Relaxed structures from a DFT study of these cases:
- the reaction Hf* + 4 F* → Hf vacancy + HfF4(g) at a top Hf atom (originally bonded to 5 F and 1 O) on amorphous HfO2 with 6.7 F per nm²
- the reaction HfH* + 3 F* → Hf vacancy + HfHF3(g) at a top Hf atom (originally bonded to 5 F and 1 O) on amorphous HfO2 with 6.7 F per nm²
- the reaction Hf* + F* + H2(g) → HfH* + HF(g) at a top Hf atom (originally bonded to 5 F and 1 O) on amorphous HfO2 with 6.7 F per nm²
- a top Hf atom (originally bonded to 5 F and 1 O) carrying 1 H (the surface has 1 F fewer) on amorphous HfO2 with 6.7 F per nm²
- the reaction Hf* + 4 F* + H2(g) → Hf vacancy + HfHF3(g) + HF(g) at a top Hf atom (originally bonded to 5 F and 1 O) on amorphous HfO2 with 6.7 F per nm²
- the reaction Hf* + 4 F* + SiH4(g) → Hf vacancy + HfHF3(g) + SiH3F(g) at a top Hf atom (originally bonded to 5 F and 1 O) on amorphous HfO2 with 6.7 F per nm²
- the reaction Hf* + F* + SiH4(g) → HfH* + SiH3F(g) at a top Hf atom (originally bonded to 5 F and 1 O) on amorphous HfO2 with 6.7 F per nm²

They can include metastable forms and reference structures, such as a clean host or a free molecule. Learned potentials proposed many of the starting structures, and made any amorphous part.

A slab (F7H7Hf28O55), relaxed in r2SCAN+rVV10 with the first 49 atoms held:
97
Lattice="11.0452 0 0 -0.3012 10.8186 0 0 0 32.5" pbc="T T F"
H 3.936 6.808 6
O 4.147 7.473 6.655
H 0.503 1.544 7.021
H 2.618 3.776 7.005
O 1.034 0.885 7.479
O 1.971 3.436 7.627
H 6.892 8.544 7.691
O 1.544 9.102 7.869
O 9.528 8.735 8.066
Hf 3.057 7.979 8.209
H 4.377 10.627 8.22
O 2.018 6.307 8.3
O 4.565 9.685 8.312
O 6.901 8.257 8.61
Hf -0.088 9.996 8.559
O 10.165 4.413 8.75
Hf 2.333 1.742 8.914
O 4.261 1.958 8.916
Hf 1.026 4.792 8.981
H 6.879 6.044 8.958
O 9.872 0.572 9.287
O 6.962 5.309 9.578
O 7.571 2.533 9.751
Hf 8.725 8.243 9.782
O 1.72 0.124 9.932
Hf 5.617 9.168 10.042
O 1.548 3.061 10.13
Hf 8.717 4.309 10.109
O 3.958 7.954 10.117
Hf 5.618 2.347 10.356
O 9.403 6.454 10.389
O 10.53 9.066 10.431
O 5.564 0.263 10.567
Hf 8.797 1.012 10.78
O 7.66 9.826 10.836
O 0.983 5.385 10.872
O 5.046 4.194 10.951
O 6.887 7.56 10.973
O 9.74 2.813 11.216
Hf 6.206 5.764 11.69
O 1.466 8.172 11.661
Hf 0.733 10.249 11.7
Hf -0.152 6.857 11.828
Hf 0.517 3.438 11.92
O 7.726 4.499 11.956
O 4.279 2.079 12.061
O 6.846 1.814 12.203
Hf 3.387 7.977 12.179
O 5.192 9.052 12.168
O 9.94 0.184 12.272
O 0.971 1.494 12.353
O 4.182 6.144 12.36
O 10.3 5.041 12.612
O 2.768 10.194 12.583
Hf 5.16 0.323 12.651
Hf 7.39 8.706 12.744
Hf 4.038 3.961 12.817
O 9.404 8.116 12.822
O 2.051 4.085 13.184
O 6.855 6.84 13.392
O 6.703 10.459 13.517
Hf 7.391 3.179 13.609
O 5.778 4.398 13.663
O 0.41 9.892 13.732
O 0.404 6.853 13.934
Hf 10.733 1.06 14
O 2.976 8.085 14.233
O 8.798 1.778 14.342
O -0.043 3.141 14.254
O 3.8 2.721 14.541
O 4.446 0.109 14.553
Hf 10.306 5.13 14.597
O 8.32 4.737 14.742
Hf 10.125 8.614 14.774
Hf 2.225 10.104 14.757
O 7.867 8.67 14.92
O 1.534 1.172 15.027
O 6.405 1.91 14.982
Hf 1.919 3.294 15.127
Hf 7.786 0.23 15.188
Hf 7.498 6.601 15.243
O 3.318 5.157 15.345
Hf 1.913 6.853 15.407
O 9.514 10.516 15.361
O 9.489 6.82 15.624
O 0.859 5.021 15.842
F 5.522 7.166 15.82
Hf 4.632 1.598 15.916
O 0.96 8.608 15.866
F 3.353 0.011 16.642
F 6.434 0.168 16.727
Hf 4.662 5.473 16.716
F 5.214 3.501 16.814
F 2.87 2.627 16.861
F 6.792 5.512 16.882
F 3.21 7.041 17.024
H 4.156 5.281 18.457

A slab (F7H7Hf28O55), relaxed in r2SCAN+rVV10 with the first 49 atoms held:
97
Lattice="11.0452 0 0 -0.3012 10.8186 0 0 0 32.5" pbc="T T F"
H 3.936 6.808 6
O 4.147 7.473 6.655
H 0.503 1.544 7.021
H 2.618 3.776 7.005
O 1.034 0.885 7.479
O 1.971 3.436 7.627
H 6.892 8.544 7.691
O 1.544 9.102 7.869
O 9.528 8.735 8.066
Hf 3.057 7.979 8.209
H 4.377 10.627 8.22
O 2.018 6.307 8.3
O 4.565 9.685 8.312
O 6.901 8.257 8.61
Hf -0.088 9.996 8.559
O 10.165 4.413 8.75
Hf 2.333 1.742 8.914
O 4.261 1.958 8.916
Hf 1.026 4.792 8.981
H 6.879 6.044 8.958
O 9.872 0.572 9.287
O 6.962 5.309 9.578
O 7.571 2.533 9.751
Hf 8.725 8.243 9.782
O 1.72 0.124 9.932
Hf 5.617 9.168 10.042
O 1.548 3.061 10.13
Hf 8.717 4.309 10.109
O 3.958 7.954 10.117
Hf 5.618 2.347 10.356
O 9.403 6.454 10.389
O 10.53 9.066 10.431
O 5.564 0.263 10.567
Hf 8.797 1.012 10.78
O 7.66 9.826 10.836
O 0.983 5.385 10.872
O 5.046 4.194 10.951
O 6.887 7.56 10.973
O 9.74 2.813 11.216
Hf 6.206 5.764 11.69
O 1.466 8.172 11.661
Hf 0.733 10.249 11.7
Hf -0.152 6.857 11.828
Hf 0.517 3.438 11.92
O 7.726 4.499 11.956
O 4.279 2.079 12.061
O 6.846 1.814 12.203
Hf 3.387 7.977 12.179
O 5.192 9.052 12.168
O 9.94 0.183 12.272
O 0.971 1.494 12.354
O 4.181 6.144 12.358
O 10.302 5.041 12.614
O 2.767 10.194 12.584
Hf 5.156 0.322 12.652
Hf 7.39 8.711 12.745
Hf 4.04 3.963 12.821
O 9.403 8.111 12.822
O 2.052 4.087 13.184
O 6.834 6.847 13.395
O 6.702 10.463 13.511
Hf 7.392 3.171 13.609
O 5.783 4.4 13.662
O 0.41 9.891 13.732
O 0.403 6.854 13.938
Hf 10.735 1.059 14.002
O 2.986 8.088 14.234
O 8.8 1.772 14.343
O -0.041 3.142 14.258
O 3.802 2.72 14.539
O 4.446 0.107 14.555
Hf 10.314 5.13 14.599
O 8.327 4.728 14.743
Hf 10.123 8.61 14.775
Hf 2.224 10.105 14.761
O 7.867 8.679 14.913
O 1.537 1.175 15.03
O 6.407 1.902 14.975
Hf 1.924 3.295 15.125
Hf 7.791 0.216 15.187
Hf 7.49 6.577 15.226
O 3.345 5.175 15.327
Hf 1.925 6.849 15.404
O 9.521 10.514 15.365
O 9.475 6.814 15.628
O 0.871 5.021 15.843
Hf 4.639 1.601 15.916
F 5.566 7.207 15.901
O 0.965 8.608 15.863
F 3.353 0.024 16.645
H 6.706 5.397 16.609
F 6.44 0.166 16.726
Hf 4.705 5.494 16.71
F 5.231 3.497 16.798
F 2.875 2.652 16.865
F 3.195 7.027 17.034
F 4.47 5.374 18.583

A slab (F7H7Hf28O55), relaxed in r2SCAN+rVV10 with the first 49 atoms held:
97
Lattice="11.0452 0 0 -0.3012 10.8186 0 0 0 32.5" pbc="T T F"
H 3.936 6.808 6
O 4.147 7.473 6.655
H 0.503 1.544 7.021
H 2.618 3.776 7.005
O 1.034 0.885 7.479
O 1.971 3.436 7.627
H 6.892 8.544 7.691
O 1.544 9.102 7.869
O 9.528 8.735 8.066
Hf 3.057 7.979 8.209
H 4.377 10.627 8.22
O 2.018 6.307 8.3
O 4.565 9.685 8.312
O 6.901 8.257 8.61
Hf -0.088 9.996 8.559
O 10.165 4.413 8.75
Hf 2.333 1.742 8.914
O 4.261 1.958 8.916
Hf 1.026 4.792 8.981
H 6.879 6.044 8.958
O 9.872 0.572 9.287
O 6.962 5.309 9.578
O 7.571 2.533 9.751
Hf 8.725 8.243 9.782
O 1.72 0.124 9.932
Hf 5.617 9.168 10.042
O 1.548 3.061 10.13
Hf 8.717 4.309 10.109
O 3.958 7.954 10.117
Hf 5.618 2.347 10.356
O 9.403 6.454 10.389
O 10.53 9.066 10.431
O 5.564 0.263 10.567
Hf 8.797 1.012 10.78
O 7.66 9.826 10.836
O 0.983 5.385 10.872
O 5.046 4.194 10.951
O 6.887 7.56 10.973
O 9.74 2.813 11.216
Hf 6.206 5.764 11.69
O 1.466 8.172 11.661
Hf 0.733 10.249 11.7
Hf -0.152 6.857 11.828
Hf 0.517 3.438 11.92
O 7.726 4.499 11.956
O 4.279 2.079 12.061
O 6.846 1.814 12.203
Hf 3.387 7.977 12.179
O 5.192 9.052 12.168
O 9.952 0.169 12.264
O 4.171 6.128 12.33
O 0.98 1.487 12.35
Hf 5.173 0.314 12.629
O 10.291 5.043 12.601
O 2.768 10.193 12.569
Hf 7.385 8.698 12.747
Hf 4.061 3.986 12.834
O 9.41 8.096 12.791
O 2.07 3.978 13.177
O 6.742 6.885 13.469
O 6.706 10.465 13.493
Hf 7.441 3.171 13.602
O 5.81 4.324 13.591
O 0.43 9.907 13.729
O 0.397 6.869 13.925
Hf 10.746 1.054 13.988
O -0.086 3.139 14.197
O 3.01 8.123 14.247
O 8.821 1.717 14.303
O 4.468 0.048 14.533
Hf 10.255 5.141 14.581
Hf 10.138 8.601 14.75
O 8.307 4.686 14.828
O 7.936 8.744 14.831
Hf 2.226 10.073 14.752
O 3.856 2.796 14.897
O 6.485 1.88 15.003
O 1.535 1.225 15.074
Hf 1.846 3.285 15.084
O 3.342 5.326 15.065
Hf 7.874 0.138 15.163
Hf 7.452 6.62 15.333
Hf 1.92 6.815 15.377
O 9.591 10.515 15.388
O 9.463 6.826 15.595
O 0.822 5.01 15.766
O 1.005 8.632 15.842
Hf 4.832 1.411 15.939
F 6.008 5.211 16.107
F 3.351 0.06 16.661
F 6.477 0.057 16.687
Hf 4.178 4.788 16.823
F 6.705 7.495 16.868
F 2.556 3.521 17.09
F 2.817 6.457 17.206
F 5.032 2.947 17.376
H 4.669 5.535 18.424

A slab (F7H7Hf28O55), relaxed in r2SCAN+rVV10 with the first 49 atoms held:
97
Lattice="11.0452 0 0 -0.3012 10.8186 0 0 0 32.5" pbc="T T F"
H 3.936 6.808 6
O 4.147 7.473 6.655
H 0.503 1.544 7.021
H 2.618 3.776 7.005
O 1.034 0.885 7.479
O 1.971 3.436 7.627
H 6.892 8.544 7.691
O 1.544 9.102 7.869
O 9.528 8.735 8.066
Hf 3.057 7.979 8.209
H 4.377 10.627 8.22
O 2.018 6.307 8.3
O 4.565 9.685 8.312
O 6.901 8.257 8.61
Hf -0.088 9.996 8.559
O 10.165 4.413 8.75
Hf 2.333 1.742 8.914
O 4.261 1.958 8.916
Hf 1.026 4.792 8.981
H 6.879 6.044 8.958
O 9.872 0.572 9.287
O 6.962 5.309 9.578
O 7.571 2.533 9.751
Hf 8.725 8.243 9.782
O 1.72 0.124 9.932
Hf 5.617 9.168 10.042
O 1.548 3.061 10.13
Hf 8.717 4.309 10.109
O 3.958 7.954 10.117
Hf 5.618 2.347 10.356
O 9.403 6.454 10.389
O 10.53 9.066 10.431
O 5.564 0.263 10.567
Hf 8.797 1.012 10.78
O 7.66 9.826 10.836
O 0.983 5.385 10.872
O 5.046 4.194 10.951
O 6.887 7.56 10.973
O 9.74 2.813 11.216
Hf 6.206 5.764 11.69
O 1.466 8.172 11.661
Hf 0.733 10.249 11.7
Hf -0.152 6.857 11.828
Hf 0.517 3.438 11.92
O 7.726 4.499 11.956
O 4.279 2.079 12.061
O 6.846 1.814 12.203
Hf 3.387 7.977 12.179
O 5.192 9.052 12.168
O 9.953 0.186 12.267
O 4.199 6.139 12.346
O 0.976 1.49 12.36
Hf 5.162 0.316 12.636
O 10.305 5.046 12.603
O 2.767 10.206 12.568
Hf 7.392 8.693 12.749
O 9.402 8.12 12.825
Hf 4.071 3.986 12.872
O 2.077 3.973 13.152
O 6.837 6.822 13.402
O 6.735 10.464 13.471
Hf 7.447 3.15 13.587
O 5.822 4.351 13.709
O 0.426 9.912 13.738
O 0.382 6.877 13.93
Hf 10.768 1.068 14.006
O -0.052 3.162 14.24
O 3 8.132 14.222
O 8.836 1.738 14.33
O 4.485 0.01 14.545
Hf 10.294 5.155 14.587
O 8.331 4.712 14.714
O 3.869 2.73 14.767
Hf 10.133 8.577 14.781
Hf 2.222 10.09 14.755
O 7.822 8.665 14.923
O 6.482 1.844 14.96
O 3.324 5.254 14.969
O 1.556 1.236 15.087
Hf 1.916 3.352 15.107
Hf 7.851 0.144 15.157
Hf 7.403 6.498 15.247
Hf 1.967 6.818 15.367
O 9.554 10.482 15.363
O 9.415 6.806 15.619
O 0.852 5.055 15.798
O 0.994 8.621 15.839
Hf 4.815 1.439 15.919
F 5.44 6.881 15.908
Hf 4.53 5.019 16.637
F 6.629 5.041 16.606
F 3.363 0.098 16.676
F 6.479 0.074 16.7
F 2.821 3.694 16.985
F 3.051 6.639 17.065
F 5.187 3.073 17.175
H 4.525 5.395 18.421
